Relaxed structures from a DFT study of H on Se's site in free-standing monolayer InSe

They can include metastable forms and reference structures, such as a clean host or a free molecule. Learned potentials proposed many of the starting structures, and made any amorphous part.

A slab (HIn72Se71, charge -2, net moment 1 μB), relaxed in r2SCAN+rVV10:
144
Lattice="24.0428 0 0 -12.0214 20.8217 0 0 0 21" pbc="T T F"
Se 19.992 2.262 7.732
Se -2.004 5.818 7.736
Se 4.022 2.301 7.807
Se 8.028 2.31 7.807
Se 12.025 2.31 7.816
Se 16.017 2.307 7.819
Se -0.037 2.35 7.844
Se 2.002 5.793 7.796
Se 6.011 5.8 7.818
Se 10.024 5.795 7.82
Se 14.03 5.792 7.821
Se 18.042 5.782 7.824
Se -4.02 9.26 7.849
Se -0.002 9.25 7.849
Se 8.021 9.275 7.834
Se 12.026 9.275 7.838
Se 16.028 9.268 7.842
Se -2.014 19.661 7.844
Se 1.995 19.655 7.838
Se 4.01 9.252 7.852
Se -6.027 12.741 7.865
Se -2.015 12.727 7.853
Se 2 12.721 7.853
Se 6.013 12.734 7.858
Se 10.023 12.751 7.86
Se 14.02 12.75 7.865
Se -8.043 16.225 7.883
Se -4.025 16.2 7.862
Se -0.009 16.189 7.855
Se 4.005 16.19 7.86
Se 8.026 16.217 7.881
Se 12.017 16.233 7.884
Se -10.052 19.712 7.886
Se -6.033 19.675 7.866
Se 6.013 19.656 7.862
Se 10.049 19.713 7.91
In 7.995 0.011 9.113
In 12.016 0.002 9.104
In 16.032 0.001 9.108
In 20.048 0.039 9.145
In 18.08 3.436 9.07
In 1.978 3.464 9.115
In 5.999 3.465 9.072
In 10.019 3.47 9.084
In 14.033 3.47 9.092
In -3.957 6.905 9.096
In -0.024 6.889 9.09
In 3.976 6.91 9.109
In 8.009 6.947 9.092
In 12.03 6.949 9.096
In 16.051 6.936 9.097
In -6.008 10.416 9.129
In -2.007 10.397 9.12
In 1.995 10.395 9.122
In 6.008 10.411 9.12
In 10.021 10.431 9.116
In 14.031 10.428 9.121
In -8.023 13.916 9.146
In -4.014 13.886 9.134
In -0.007 13.872 9.128
In 4.001 13.878 9.132
In 8.015 13.904 9.137
In 12.021 13.927 9.143
In 1.999 17.35 9.125
In -6.03 17.373 9.144
In -2.016 17.352 9.126
In 6.01 17.361 9.144
In 3.97 0.028 9.161
In 21.943 3.51 9.18
In -10.039 17.432 9.173
In 10.024 17.421 9.171
In 0.008 0.109 9.319
In 6.068 3.473 11.85
In 7.994 0.008 11.898
In 12.012 0.001 11.889
In 16.018 0.001 11.892
In 20.031 0.018 11.948
In 1.941 3.373 11.92
In 18.089 3.439 11.857
In 10.046 3.47 11.867
In 14.044 3.469 11.874
In -3.93 6.848 11.886
In -0.021 6.834 11.887
In 3.975 6.883 11.898
In 12.036 6.949 11.879
In 16.056 6.934 11.879
In 8.019 6.951 11.874
In -5.994 10.399 11.913
In -2.004 10.376 11.904
In 1.991 10.371 11.906
In 5.999 10.397 11.904
In 10.022 10.43 11.899
In 14.035 10.426 11.904
In -8.021 13.918 11.93
In -4.011 13.878 11.92
In -0.009 13.862 11.913
In 3.993 13.866 11.917
In 8.003 13.891 11.921
In 12.021 13.928 11.926
In -2.016 17.349 11.91
In 1.995 17.346 11.91
In -6.032 17.373 11.929
In 6.005 17.351 11.928
In 3.934 0.046 11.958
In -1.677 3.145 11.993
In 10.01 17.419 11.955
In -10.055 17.481 11.96
In -0.197 0.557 12.154
H 1.169 1.934 12.744
Se 16.029 2.32 13.144
Se 6.037 5.787 13.145
Se 10.031 5.79 13.141
Se 14.035 5.788 13.148
Se 18.043 5.764 13.133
Se 8.072 2.325 13.159
Se 12.039 2.319 13.155
Se 20.015 2.325 13.186
Se 4.138 2.372 13.17
Se -1.979 5.664 13.16
Se 1.998 5.737 13.19
Se -4.004 9.209 13.16
Se -0.006 9.195 13.15
Se 4.006 9.224 13.168
Se 16.029 9.247 13.17
Se 8.025 9.258 13.167
Se 12.026 9.259 13.165
Se -6.017 12.722 13.187
Se -2.009 12.702 13.183
Se 1.991 12.696 13.183
Se 6 12.708 13.185
Se 10.018 12.733 13.184
Se 14.02 12.733 13.189
Se -8.036 16.225 13.198
Se -4.014 16.194 13.189
Se -0.011 16.183 13.18
Se 3.986 16.178 13.189
Se 7.996 16.182 13.203
Se 12.014 16.22 13.213
Se -6.019 19.685 13.181
Se -2.01 19.668 13.168
Se 1.983 19.663 13.17
Se 5.963 19.658 13.186
Se -10.103 19.763 13.204
Se 9.943 19.659 13.268

A slab (HIn72Se71, charge +1), relaxed in HSE06:
144
Lattice="24.2335 0 0 -12.1167 20.9868 0 0 0 21" pbc="T T F"
Se 0.016 2.323 7.749
Se 4.078 2.309 7.841
Se 20.138 2.322 7.837
Se -2.038 5.887 7.837
Se -10.056 19.802 7.842
Se 8.094 2.327 7.903
Se 12.118 2.332 7.917
Se 16.142 2.336 7.911
Se 2.024 5.831 7.868
Se 6.061 5.83 7.914
Se 10.091 5.834 7.929
Se 14.12 5.838 7.923
Se 18.15 5.849 7.9
Se -4.046 9.342 7.911
Se 0.007 9.337 7.896
Se 4.046 9.316 7.936
Se 8.077 9.33 7.941
Se 12.107 9.336 7.937
Se 16.143 9.342 7.924
Se -6.055 12.829 7.918
Se -2.007 12.823 7.915
Se 2.035 12.821 7.922
Se 6.07 12.822 7.947
Se 10.097 12.829 7.941
Se 14.132 12.833 7.929
Se -8.062 16.316 7.904
Se -4.015 16.311 7.906
Se 0.02 16.315 7.917
Se 4.053 16.316 7.922
Se 8.094 16.327 7.937
Se 12.12 16.325 7.916
Se -6.019 19.802 7.878
Se -1.995 19.812 7.906
Se 2.031 19.816 7.914
Se 6.056 19.813 7.896
Se 10.101 19.82 7.868
In -2.009 3.494 8.889
In 0.034 -0.002 9.032
In 2.039 3.472 9.027
In 6.073 3.49 9.14
In 18.149 3.519 9.139
In 0.007 7.004 9.115
In 20.166 7.014 9.142
In -10.08 17.484 9.142
In -6.034 17.477 9.15
In -8.039 20.967 9.109
In -4.014 20.977 9.15
In 8.076 20.981 9.116
In 12.129 -0.002 9.168
In 16.16 -0.002 9.161
In 10.101 3.499 9.173
In 14.124 3.507 9.173
In 4.039 6.98 9.168
In 8.075 6.997 9.185
In 12.104 7.005 9.187
In 16.129 7.014 9.172
In -2.013 10.496 9.161
In 2.026 10.494 9.173
In 6.06 10.49 9.2
In 10.092 10.499 9.198
In 14.125 10.505 9.187
In 18.165 10.504 9.174
In -8.074 13.992 9.174
In -4.028 13.986 9.169
In 0.014 13.987 9.173
In 4.047 13.989 9.188
In 8.084 13.996 9.2
In 12.117 13.997 9.186
In -2 17.481 9.165
In 2.033 17.484 9.173
In 6.064 17.487 9.173
In 10.113 17.501 9.169
In 21.861 3.702 11.675
In 0.145 0.085 11.828
In 2.02 3.334 11.823
In 20.219 0.022 11.911
In 6.058 3.485 11.941
In 18.119 3.531 11.947
In -0.005 6.967 11.911
In 20.141 7.034 11.95
In -10.082 17.501 11.943
In -6.031 17.475 11.949
In -8.016 20.955 11.91
In -4.01 20.975 11.949
In 16.175 -0.002 11.96
In 10.093 3.497 11.973
In 14.119 3.509 11.973
In 3.998 6.916 11.972
In 8.062 6.991 11.986
In 12.098 7.004 11.987
In 16.121 7.019 11.972
In -2.006 10.483 11.96
In 2.02 10.473 11.972
In 6.047 10.474 12.001
In 10.087 10.502 11.999
In 14.122 10.51 11.988
In 18.161 10.508 11.974
In -8.077 14 11.975
In -4.025 13.981 11.968
In 0.016 13.981 11.974
In 4.048 13.988 11.987
In 8.092 14.016 12.001
In 12.115 14.012 11.987
In -1.998 17.48 11.965
In 2.04 17.485 11.974
In 6.078 17.502 11.972
In 10.148 17.57 11.973
In 0.018 20.984 11.968
H 0.562 2.009 12.294
Se 1.927 5.638 13.143
Se 10.219 20.001 13.145
Se 4.009 2.294 13.172
Se 8.063 2.319 13.209
Se 12.115 2.329 13.228
Se 16.159 2.337 13.217
Se 20.222 2.369 13.173
Se -2.037 5.789 13.172
Se 6.033 5.795 13.224
Se 10.082 5.823 13.237
Se 14.125 5.834 13.235
Se 18.156 5.844 13.218
Se -4.038 9.329 13.22
Se -0.001 9.267 13.206
Se 4.011 9.258 13.221
Se 12.111 9.334 13.246
Se 16.149 9.34 13.235
Se -6.054 12.834 13.228
Se -2.006 12.805 13.222
Se 2.028 12.802 13.232
Se 6.067 12.824 13.241
Se 14.137 12.847 13.238
Se -8.07 16.347 13.21
Se -4.021 16.315 13.218
Se 0.02 16.315 13.224
Se 4.066 16.331 13.232
Se 8.127 16.387 13.222
Se 12.137 16.367 13.224
Se -6.033 19.81 13.203
Se -2.001 19.815 13.218
Se 2.047 19.825 13.222
Se -10.076 19.87 13.174
Se 6.112 19.854 13.206
Se 8.07 9.317 13.251
Se 10.105 12.841 13.251

A slab (HIn72Se71, net moment 1 μB), relaxed in HSE06:
144
Lattice="24.2335 0 0 -12.1167 20.9868 0 0 0 21" pbc="T T F"
Se 4.088 2.329 7.837
Se 20.141 2.302 7.831
Se 0.017 2.394 7.754
Se 2.047 5.846 7.848
Se -2.026 5.867 7.825
Se 8.106 2.329 7.885
Se 12.122 2.328 7.895
Se 16.137 2.325 7.894
Se 6.08 5.847 7.894
Se 10.109 5.844 7.907
Se 14.134 5.842 7.906
Se 18.164 5.837 7.89
Se -4.048 9.331 7.912
Se 0.006 9.329 7.89
Se 4.056 9.332 7.919
Se 16.151 9.347 7.921
Se 8.091 9.35 7.925
Se 12.12 9.352 7.928
Se -6.068 12.835 7.932
Se -2.02 12.817 7.913
Se 2.026 12.817 7.918
Se 6.073 12.838 7.94
Se 10.104 12.853 7.944
Se 14.132 12.852 7.94
Se -8.09 16.345 7.931
Se -4.037 16.314 7.911
Se 0.003 16.309 7.916
Se 4.041 16.313 7.922
Se 8.095 16.348 7.949
Se 12.113 16.356 7.939
Se -6.042 19.816 7.893
Se -2.011 19.81 7.905
Se 2.016 19.808 7.91
Se 6.047 19.811 7.911
Se -10.09 19.854 7.904
Se 10.096 19.856 7.924
In 22.192 3.501 9.013
In 4.067 0.021 9.139
In 8.088 0 9.149
In 0.009 0.114 9.082
In 2.048 3.498 9.057
In 6.084 3.503 9.12
In 10.112 3.505 9.149
In 18.165 3.497 9.127
In -4.034 6.985 9.14
In 0.008 6.98 9.106
In 4.047 6.989 9.15
In 12.118 -0.001 9.158
In 20.172 0.014 9.164
In 14.131 3.504 9.152
In 8.092 7.011 9.162
In 12.123 7.012 9.167
In 16.155 7.006 9.158
In -6.058 10.499 9.179
In -2.015 10.48 9.158
In 2.021 10.482 9.163
In 6.067 10.501 9.184
In 10.104 10.517 9.188
In 14.139 10.515 9.184
In -8.079 14.015 9.19
In -4.034 13.987 9.173
In 0.001 13.977 9.17
In 4.037 13.986 9.182
In 8.085 14.015 9.2
In 12.12 14.026 9.197
In -10.101 17.532 9.181
In -6.049 17.494 9.164
In -2.017 17.48 9.164
In 2.019 17.479 9.17
In 6.05 17.491 9.181
In 10.107 17.535 9.201
In 4.031 20.984 9.159
In 22.194 3.224 11.846
In 4.058 0.014 11.94
In -0.058 0.365 11.883
In 2.136 3.366 11.857
In 6.122 3.504 11.918
In 10.119 3.504 11.947
In 18.139 3.496 11.927
In -0.006 6.891 11.902
In 20.229 6.91 11.941
In -4.033 20.984 11.949
In 20.154 0.006 11.968
In 14.126 3.503 11.95
In 4.025 6.934 11.951
In 8.09 7.01 11.961
In 12.123 7.013 11.967
In 16.158 7.005 11.957
In -2.01 10.444 11.957
In 2.008 10.444 11.962
In -6.044 10.477 11.979
In 6.054 10.482 11.984
In 10.103 10.519 11.987
In 14.141 10.518 11.984
In -8.083 14.027 11.99
In -4.031 13.973 11.972
In -0.001 13.961 11.969
In 4.03 13.97 11.981
In 8.085 14.023 11.999
In 12.12 14.041 11.997
In -6.052 17.49 11.962
In -2.019 17.473 11.964
In 2.015 17.472 11.97
In 6.045 17.484 11.978
In -10.129 17.596 11.98
In 10.122 17.59 12.002
In -0.002 20.983 11.957
In 4.024 20.982 11.959
H 0.843 2.145 12.469
Se -1.982 5.617 13.101
Se 1.995 5.68 13.149
Se -10.191 19.995 13.136
Se 4.14 2.333 13.204
Se 8.111 2.331 13.2
Se 12.12 2.329 13.211
Se 16.133 2.33 13.204
Se 20.116 2.325 13.22
Se 6.074 5.819 13.198
Se 10.106 5.833 13.21
Se 14.14 5.834 13.21
Se 18.174 5.816 13.195
Se -0.002 9.223 13.184
Se -4.021 9.259 13.198
Se 4.029 9.272 13.208
Se 8.086 9.333 13.232
Se 12.122 9.341 13.231
Se 16.157 9.33 13.227
Se -6.06 12.824 13.222
Se -2.017 12.78 13.216
Se 2.012 12.779 13.22
Se 6.061 12.823 13.233
Se 10.106 12.853 13.246
Se 14.136 12.853 13.241
Se -4.039 16.31 13.219
Se -0.004 16.298 13.218
Se 4.03 16.305 13.231
Se -8.103 16.385 13.215
Se 8.097 16.376 13.233
Se 12.121 16.385 13.246
Se -6.056 19.823 13.206
Se -2.021 19.811 13.208
Se 2.009 19.81 13.215
Se 6.035 19.813 13.227
Se 10.148 19.978 13.196

A slab (HIn72Se71, net moment 1 μB), relaxed in HSE06:
144
Lattice="24.2335 0 0 -12.1167 20.9868 0 0 0 21" pbc="T T F"
Se 4.113 2.311 7.772
Se 0.069 2.37 7.771
Se 2.038 5.905 7.773
Se 8.111 2.334 7.874
Se 12.134 2.331 7.89
Se 16.164 2.327 7.893
Se 20.198 2.315 7.871
Se -2.006 5.815 7.892
Se 6.08 5.842 7.861
Se 10.122 5.838 7.885
Se 14.156 5.834 7.906
Se 18.191 5.828 7.911
Se -4.034 9.306 7.93
Se -0.002 9.331 7.889
Se 8.098 9.344 7.885
Se 12.138 9.339 7.908
Se 16.17 9.33 7.923
Se 4.057 9.355 7.874
Se -6.063 12.822 7.935
Se -2.029 12.82 7.907
Se 2.013 12.825 7.894
Se 6.066 12.841 7.889
Se 10.111 12.839 7.905
Se 14.146 12.835 7.923
Se -8.093 16.337 7.929
Se -4.049 16.318 7.907
Se -0.012 16.316 7.9
Se 4.027 16.318 7.892
Se 8.078 16.332 7.892
Se 12.124 16.336 7.909
Se -10.103 19.838 7.89
Se -6.056 19.817 7.888
Se -2.023 19.816 7.894
Se 2.009 19.814 7.892
Se 6.041 19.811 7.882
Se 10.083 19.83 7.868
In 2.127 3.56 9.033
In 4.047 0.035 9.116
In 8.076 0.009 9.14
In 12.11 0 9.146
In -0.009 0.076 9.054
In -1.954 3.45 9.055
In 6.069 3.499 9.099
In 10.116 3.505 9.14
In 14.147 3.497 9.149
In 18.19 3.487 9.139
In 0.035 6.986 9.118
In 4.045 7.005 9.099
In 8.094 7.004 9.128
In 2.026 10.488 9.14
In 6.074 10.506 9.139
In 4.036 13.986 9.146
In 8.083 14 9.148
In 2.009 17.483 9.148
In 6.047 17.483 9.141
In 10.095 17.505 9.138
In 4.028 20.98 9.141
In 8.06 20.976 9.132
In -4.014 6.969 9.173
In 12.132 7.002 9.153
In 16.172 6.994 9.167
In -6.045 10.487 9.185
In -2.011 10.489 9.162
In 10.111 10.503 9.153
In 14.15 10.501 9.173
In -8.077 14.005 9.184
In -4.037 13.993 9.172
In -0.006 13.985 9.155
In 12.124 14.005 9.166
In -10.108 17.523 9.172
In -6.059 17.499 9.161
In -2.028 17.488 9.155
In 8.056 0.016 11.94
In 12.096 0 11.946
In 4.007 0.075 11.916
In 24.059 0.102 11.853
In 22.227 3.296 11.854
In 1.939 3.461 11.881
In 6.057 3.512 11.899
In 10.105 3.506 11.939
In 14.137 3.497 11.948
In 18.169 3.482 11.939
In 0.049 6.935 11.918
In 4.052 6.992 11.899
In 8.097 7.007 11.926
In 2.023 10.468 11.94
In 6.069 10.497 11.938
In 4.029 13.974 11.946
In 8.077 13.991 11.947
In 2 17.478 11.947
In 6.033 17.47 11.94
In 10.079 17.487 11.937
In 4.009 20.974 11.94
In 8.018 20.952 11.936
In -3.977 6.903 11.976
In 12.132 7.002 11.953
In 16.177 6.991 11.967
In -6.034 10.471 11.985
In -2.006 10.469 11.958
In 10.111 10.503 11.952
In 14.152 10.502 11.973
In -8.085 14.023 11.985
In -4.039 13.992 11.97
In -0.009 13.977 11.954
In 12.124 14.01 11.966
In -6.075 17.515 11.958
In -2.038 17.489 11.954
In -10.147 17.587 11.974
H -0.8 1.862 12.445
Se -1.921 5.632 13.145
Se -10.221 20.003 13.144
Se 12.117 2.332 13.199
Se 16.154 2.318 13.198
Se 20.182 2.295 13.191
Se 4.04 2.384 13.164
Se 8.076 2.351 13.178
Se 2.068 5.815 13.169
Se 6.074 5.839 13.155
Se 10.107 5.837 13.193
Se 14.149 5.826 13.208
Se 18.196 5.799 13.215
Se -4.004 9.26 13.21
Se 0.008 9.271 13.182
Se 4.056 9.32 13.178
Se 8.089 9.333 13.193
Se 12.127 9.333 13.211
Se 16.167 9.32 13.229
Se -6.06 12.824 13.22
Se -2.022 12.805 13.214
Se 2.012 12.802 13.197
Se 6.059 12.826 13.199
Se 10.1 12.837 13.207
Se 14.135 12.838 13.229
Se -4.059 16.332 13.214
Se -0.018 16.314 13.203
Se 4.019 16.307 13.199
Se 8.064 16.326 13.197
Se -8.119 16.387 13.209
Se 12.1 16.354 13.214
Se -2.045 19.827 13.197
Se 1.995 19.812 13.2
Se 6.015 19.796 13.204
Se 10.055 19.821 13.193
Se -6.106 19.858 13.181

A slab (HIn72Se71, charge -1), relaxed in HSE06:
144
Lattice="24.2335 0 0 -12.1167 20.9868 0 0 0 21" pbc="T T F"
Se 4.094 2.337 7.788
Se 8.121 2.324 7.816
Se 12.134 2.32 7.83
Se 16.152 2.313 7.843
Se 20.183 2.291 7.819
Se 0.042 2.388 7.82
Se -2.01 5.805 7.82
Se 10.133 5.844 7.833
Se 2.057 5.853 7.787
Se 6.097 5.854 7.815
Se 4.058 9.345 7.838
Se 8.107 9.357 7.844
Se 14.161 5.836 7.853
Se 18.193 5.819 7.868
Se -4.043 9.3 7.898
Se -0.001 9.307 7.856
Se 16.168 9.336 7.886
Se 12.142 9.352 7.867
Se -6.075 12.827 7.909
Se -2.036 12.805 7.874
Se 2.007 12.808 7.862
Se 6.065 12.839 7.858
Se 10.116 12.859 7.877
Se 14.141 12.853 7.899
Se -4.061 16.312 7.876
Se -0.022 16.3 7.866
Se 4.02 16.304 7.86
Se 8.078 16.34 7.875
Se -8.112 16.356 7.917
Se 12.118 16.367 7.901
Se -6.069 19.825 7.866
Se -2.031 19.805 7.858
Se 2 19.798 7.853
Se 6.04 19.802 7.865
Se -10.122 19.877 7.879
Se 10.093 19.859 7.885
In 6.091 3.505 9.047
In 4.026 0.042 9.113
In 8.068 0.006 9.102
In 20.178 0.001 9.138
In 2.079 3.522 9.073
In 10.123 3.503 9.076
In 14.147 3.492 9.092
In 18.2 3.462 9.088
In -3.99 6.942 9.128
In 0.015 6.944 9.074
In 4.055 6.995 9.068
In 8.108 7.013 9.079
In 12.145 7.009 9.101
In 16.185 6.989 9.119
In -2.012 10.466 9.125
In 2.019 10.467 9.105
In 6.073 10.502 9.099
In 10.119 10.521 9.114
In 14.155 10.514 9.137
In -4.042 13.986 9.139
In -0.013 13.968 9.119
In 4.028 13.974 9.112
In 8.08 14.011 9.121
In 12.123 14.04 9.145
In -6.069 17.506 9.136
In -2.037 17.477 9.119
In 2.001 17.47 9.112
In 6.04 17.479 9.118
In 10.088 17.545 9.138
In -0.011 20.98 9.099
In 4.024 20.971 9.104
In -0.007 0.096 9.204
In 22.212 3.471 9.153
In -6.045 10.485 9.153
In -8.083 14.025 9.163
In -10.121 17.58 9.166
In 6.164 3.52 11.841
In 8.051 0.009 11.902
In 3.981 0.071 11.92
In 2.205 3.467 11.872
In 10.14 3.505 11.873
In 14.136 3.491 11.888
In 18.157 3.454 11.885
In -3.932 6.824 11.931
In 0.021 6.855 11.877
In 4.071 6.979 11.868
In 8.12 7.02 11.876
In 12.15 7.011 11.899
In 16.194 6.986 11.917
In -2.008 10.428 11.922
In 2.009 10.429 11.904
In 6.069 10.489 11.897
In 10.121 10.523 11.912
In 14.16 10.517 11.936
In -0.02 13.95 11.919
In -4.044 13.975 11.938
In 4.014 13.951 11.911
In 8.07 13.999 11.918
In 12.125 14.054 11.943
In -6.085 17.513 11.932
In -2.048 17.471 11.918
In 1.987 17.459 11.911
In 6.015 17.451 11.916
In 10.065 17.542 11.937
In -0.029 20.977 11.898
In 3.991 20.963 11.902
In 23.901 0.53 12.004
In 22.321 3.001 11.969
In -6.026 10.457 11.952
In -8.095 14.052 11.963
In -10.188 17.703 11.969
In 7.99 20.938 11.951
H 0.985 2.457 12.641
Se 8.147 2.346 13.14
Se 12.126 2.325 13.149
Se 16.118 2.309 13.15
Se -1.913 5.529 13.094
Se 2.089 5.8 13.136
Se 6.114 5.845 13.115
Se 10.128 5.837 13.134
Se 0.004 9.217 13.136
Se 4.06 9.306 13.143
Se 8.103 9.341 13.149
Se -10.289 20.105 13.117
Se 20.063 2.264 13.213
Se 4.233 2.379 13.169
Se 14.155 5.823 13.151
Se 18.195 5.783 13.158
Se -4.005 9.217 13.157
Se 12.133 9.338 13.166
Se 16.165 9.315 13.187
Se -6.069 12.82 13.184
Se -2.029 12.773 13.176
Se 1.999 12.768 13.159
Se 6.051 12.811 13.162
Se 14.13 12.849 13.197
Se 10.103 12.85 13.172
Se -4.065 16.316 13.18
Se -0.031 16.289 13.165
Se 3.994 16.277 13.167
Se 8.046 16.316 13.173
Se -8.147 16.42 13.172
Se 12.095 16.385 13.195
Se -2.048 19.812 13.153
Se 1.971 19.793 13.157
Se 5.961 19.764 13.181
Se 10.01 19.824 13.213
Se -6.097 19.85 13.156

A slab (HIn72Se71, charge -1), relaxed in HSE06:
144
Lattice="24.2335 0 0 -12.1167 20.9868 0 0 0 21" pbc="T T F"
Se 4.099 2.341 7.78
Se 8.122 2.329 7.815
Se 12.137 2.324 7.83
Se 16.157 2.317 7.847
Se 20.194 2.298 7.836
Se 0.059 2.39 7.831
Se -2.004 5.8 7.838
Se 10.136 5.848 7.83
Se 2.06 5.863 7.784
Se 6.099 5.857 7.814
Se 4.059 9.353 7.835
Se 8.109 9.361 7.84
Se 14.165 5.838 7.854
Se 18.197 5.82 7.872
Se -4.039 9.299 7.9
Se 0 9.31 7.861
Se 16.171 9.337 7.888
Se 12.145 9.355 7.865
Se -6.074 12.827 7.911
Se -2.037 12.808 7.875
Se 2.007 12.812 7.861
Se 6.065 12.844 7.854
Se 10.117 12.862 7.873
Se 14.143 12.855 7.897
Se -4.062 16.316 7.876
Se -0.023 16.304 7.865
Se 4.02 16.309 7.86
Se 8.077 16.343 7.872
Se -8.112 16.357 7.916
Se 12.118 16.37 7.9
Se -6.07 19.828 7.866
Se -2.031 19.808 7.855
Se 2.001 19.802 7.852
Se 6.041 19.807 7.866
Se -10.121 19.878 7.88
Se 10.091 19.862 7.884
In 6.091 3.508 9.046
In 4.026 0.049 9.109
In 8.069 0.011 9.1
In 20.179 0.002 9.144
In 2.098 3.535 9.077
In 10.125 3.507 9.074
In 14.15 3.495 9.093
In 18.204 3.465 9.096
In -3.987 6.943 9.135
In 0.022 6.948 9.083
In 4.057 7.003 9.065
In 8.11 7.017 9.076
In 12.147 7.012 9.099
In 16.188 6.99 9.122
In -2.012 10.469 9.128
In 2.021 10.471 9.105
In 6.075 10.507 9.095
In 10.12 10.524 9.11
In 14.157 10.516 9.136
In -4.042 13.989 9.14
In -0.014 13.971 9.12
In 4.029 13.978 9.111
In 8.081 14.014 9.117
In 12.124 14.041 9.142
In -6.069 17.509 9.136
In -2.038 17.481 9.118
In 2 17.474 9.111
In 6.04 17.484 9.117
In 10.087 17.547 9.135
In -0.011 20.983 9.098
In 4.025 20.973 9.105
In -0.008 0.094 9.206
In -2.001 3.466 9.17
In -6.041 10.485 9.155
In -8.082 14.027 9.163
In -10.119 17.581 9.166
In 6.155 3.526 11.84
In 8.049 0.014 11.9
In 3.976 0.08 11.916
In 2.203 3.498 11.878
In 10.137 3.511 11.871
In 14.135 3.494 11.889
In 18.157 3.456 11.894
In -3.931 6.826 11.937
In 0.025 6.863 11.886
In 4.076 6.997 11.863
In 8.123 7.025 11.873
In 12.152 7.014 11.897
In 16.196 6.987 11.92
In -2.009 10.434 11.925
In 2.011 10.437 11.905
In 6.072 10.497 11.893
In 10.123 10.526 11.909
In 14.162 10.519 11.935
In -4.046 13.981 11.939
In -0.022 13.955 11.919
In 4.014 13.955 11.91
In 8.069 14 11.914
In 12.125 14.054 11.941
In -6.089 17.518 11.932
In -2.05 17.477 11.917
In 1.984 17.463 11.91
In 6.013 17.454 11.915
In 10.058 17.535 11.933
In -0.032 20.981 11.897
In 3.987 20.966 11.904
In 23.89 0.502 12.011
In 22.335 2.992 11.987
In -6.023 10.458 11.954
In -8.095 14.054 11.963
In -10.19 17.703 11.968
In 7.983 20.938 11.956
H 0.958 2.522 12.635
Se 12.122 2.329 13.148
Se 8.142 2.352 13.136
Se -1.91 5.533 13.1
Se 2.101 5.828 13.144
Se 10.13 5.842 13.132
Se 6.115 5.853 13.11
Se 0.004 9.228 13.14
Se 4.065 9.32 13.143
Se 8.104 9.346 13.145
Se -10.29 20.105 13.117
Se 16.115 2.311 13.153
Se 20.063 2.263 13.22
Se 4.222 2.387 13.169
Se 14.155 5.826 13.151
Se 18.196 5.786 13.165
Se -4.002 9.22 13.162
Se 12.134 9.342 13.164
Se 16.166 9.318 13.188
Se -6.069 12.822 13.184
Se -2.031 12.78 13.177
Se 1.998 12.775 13.159
Se 6.051 12.817 13.16
Se 10.103 12.852 13.169
Se 14.13 12.851 13.197
Se -4.068 16.322 13.18
Se -0.034 16.294 13.165
Se 3.991 16.281 13.166
Se 8.041 16.314 13.173
Se -8.148 16.421 13.173
Se 12.092 16.385 13.193
Se -2.052 19.818 13.152
Se 1.966 19.797 13.158
Se 5.954 19.764 13.185
Se 9.996 19.81 13.218
Se -6.102 19.858 13.152
